Relaxed crystal structures

Zr5Pb3S (P63/mcm), relaxed in r2SCAN:
{"group": "P6_3/mcm", "cell": {"a": 8.649, "c": 6.06}, "sites": [["Zr", "4d", "1/3", "2/3", 0], ["Zr", "6g", 0.2492, 0, 0.25], ["Pb", "6g", 0.6011, 0, 0.25], ["S", "2b", 0, 0, 0]]}

ZrS (P63/mmc), relaxed in r2SCAN:
{"group": "P6_3/mmc", "cell": {"a": 3.402, "c": 7.069}, "sites": [["Zr", "2a", 0, 0, 0], ["S", "2c", "1/3", "2/3", 0.25]]}

Zr4N3S (P63/mmc), relaxed in r2SCAN:
{"group": "P6_3/mmc", "cell": {"a": 3.309, "c": 22.654}, "sites": [["Zr", "4f", "1/3", "2/3", 0.0595], ["Zr", "4e", 0, 0, 0.1693], ["S", "2c", "1/3", "2/3", 0.25], ["N", "2a", 0, 0, 0], ["N", "4f", "2/3", "1/3", 0.1133]]}

TlPb3S4 (Pm-3m), relaxed in r2SCAN:
{"group": "Pm-3m", "cell": {"a": 5.937}, "sites": [["Tl", "1a", 0, 0, 0], ["Pb", "3c", 0, 0.5, 0.5], ["S", "1b", 0.5, 0.5, 0.5], ["S", "3d", 0.5, 0, 0]]}

TlPb3S4 (Fm-3m), relaxed in r2SCAN:
{"group": "Fm-3m", "cell": {"a": 11.905}, "sites": [["Tl", "4a", 0, 0, 0], ["Tl", "4b", 0.5, 0.5, 0.5], ["Pb", "24d", 0, 0.25, 0.25], ["S", "8c", 0.25, 0.25, 0.25], ["S", "24e", 0.2347, 0, 0]]}

TlPb3S4 (Cmmm), relaxed in r2SCAN:
{"group": "Cmmm", "cell": {"a": 11.916, "b": 8.4, "c": 4.191}, "sites": [["Tl", "2a", 0, 0, 0], ["Pb", "2b", 0.5, 0, 0], ["Pb", "4f", 0.25, 0.25, 0.5], ["S", "4g", 0.2538, 0, 0], ["S", "4j", 0, 0.2562, 0.5]]}

TlPb6S7 (R-3), relaxed in PBEsol:
{"group": "R-3", "cell": {"a": 11.011, "c": 10.182}, "sites": [["Tl", "3a", 0, 0, 0], ["Pb", "18f", 0.428, 0.142, -0.0001], ["S", "3b", 0, 0, 0.5], ["S", "18f", 0.4231, 0.139, 0.5016]]}

TlPb5S6 (C2/m), relaxed in r2SCAN:
{"group": "C2/m", "cell": {"a": 7.286, "b": 12.641, "c": 7.28, "beta": 109.14}, "sites": [["Tl", "2b", 0, 0.5, 0], ["Pb", "4g", 0, 0.166, 0], ["Pb", "2c", 0, 0, 0.5], ["Pb", "4h", 0, 0.3311, 0.5], ["S", "4i", 0.2425, 0, 0.2499], ["S", "8j", 0.2561, 0.33, 0.2559]]}

NaPb6S7 (R-3), relaxed in r2SCAN:
{"group": "R-3", "cell": {"a": 11.038, "c": 10.213}, "sites": [["Na", "3a", 0, 0, 0], ["Pb", "18f", 0.4267, 0.1419, 0.0023], ["S", "3b", 0, 0, 0.5], ["S", "18f", 0.4259, 0.1424, 0.4986]]}

NaPb7S8 (Fm-3m), relaxed in PBEsol:
{"group": "Fm-3m", "cell": {"a": 11.675}, "sites": [["Na", "4a", 0, 0, 0], ["Pb", "4b", 0.5, 0.5, 0.5], ["Pb", "24d", 0, 0.25, 0.25], ["S", "8c", 0.25, 0.25, 0.25], ["S", "24e", 0.2479, 0, 0]]}

NaPb7S8 (P4/mmm), relaxed in r2SCAN:
{"group": "P4/mmm", "cell": {"a": 8.367, "c": 5.881}, "sites": [["Na", "1a", 0, 0, 0], ["Pb", "1c", 0.5, 0.5, 0], ["Pb", "2f", 0, 0.5, 0], ["Pb", "4k", 0.2445, 0.2445, 0.5], ["S", "1b", 0, 0, 0.5], ["S", "1d", 0.5, 0.5, 0.5], ["S", "2e", 0, 0.5, 0.5], ["S", "4j", 0.2497, 0.2497, 0]]}

NaPb3S4 (Pm-3m), relaxed in r2SCAN:
{"group": "Pm-3m", "cell": {"a": 5.818}, "sites": [["Na", "1a", 0, 0, 0], ["Pb", "3c", 0, 0.5, 0.5], ["S", "1b", 0.5, 0.5, 0.5], ["S", "3d", 0.5, 0, 0]]}

NaPb4S5 (I4/m), relaxed in PBEsol:
{"group": "I4/m", "cell": {"a": 9.223, "c": 5.753}, "sites": [["Na", "2a", 0, 0, 0], ["Pb", "8h", 0.2043, 0.4017, 0], ["S", "2b", 0, 0, 0.5], ["S", "8h", 0.3038, 0.0987, 0]]}

KPb4S5 (I4/m), relaxed in PBEsol:
{"group": "I4/m", "cell": {"a": 9.338, "c": 5.858}, "sites": [["K", "2a", 0, 0, 0], ["Pb", "8h", 0.2036, 0.4009, 0], ["S", "2b", 0, 0, 0.5], ["S", "8h", 0.3149, 0.1013, 0]]}

TlPb7S8 (Fm-3m), relaxed in PBEsol:
{"group": "Fm-3m", "cell": {"a": 11.769}, "sites": [["Tl", "4a", 0, 0, 0], ["Pb", "4b", 0.5, 0.5, 0.5], ["Pb", "24d", 0, 0.25, 0.25], ["S", "8c", 0.25, 0.25, 0.25], ["S", "24e", 0.253, 0, 0]]}

TlPb6S7 (R-3), relaxed in r2SCAN:
{"group": "R-3", "cell": {"a": 11.158, "c": 10.304}, "sites": [["Tl", "3a", 0, 0, 0], ["Pb", "18f", 0.4279, 0.1416, -0.0007], ["S", "3b", 0, 0, 0.5], ["S", "18f", 0.4203, 0.1372, 0.5017]]}

TlPb6S7 (P-1), relaxed in r2SCAN:
{"group": "P-1", "cell": {"a": 7.311, "b": 9.443, "c": 11.898, "alpha": 90.11, "beta": 66.09, "gamma": 82.62}, "sites": [["Tl", "1a", 0, 0, 0], ["Tl", "1b", 0, 0, 0.5], ["S", "2i", 0.0017, 0.0048, 0.228], ["S", "2i", 0.411, 0.8555, 0.8971], ["S", "2i", 0.4475, 0.8577, 0.3873], ["Pb", "2i", 0.4316, 0.8561, 0.143], ["Pb", "2i", 0.4312, 0.8579, 0.6421], ["S", "2i", 0.1402, 0.2724, 0.965], ["S", "2i", 0.1468, 0.2967, 0.4618], ["Pb", "2i", 0.1403, 0.2875, 0.2138], ["Pb", "2i", 0.1458, 0.2845, 0.7135], ["Pb", "2i", 0.2864, 0.5735, 0.9284], ["Pb", "2i", 0.2814, 0.5721, 0.4293], ["S", "2i", 0.2973, 0.5719, 0.1766], ["S", "2i", 0.2756, 0.5703, 0.6827]]}

TlPb6S7 (R-3), relaxed in r2SCAN:
{"group": "R-3", "cell": {"a": 11.196, "c": 20.61}, "sites": [["Tl", "3a", 0, 0, 0], ["Tl", "3b", 0, 0, 0.5], ["Pb", "18f", 0.5688, 0.8585, 0.0004], ["Pb", "18f", 0.5711, 0.8542, 0.5009], ["S", "6c", 0, 0, 0.2475], ["S", "18f", 0.2197, 0.1838, 0.0796], ["S", "18f", 0.255, 0.1973, 0.5851]]}
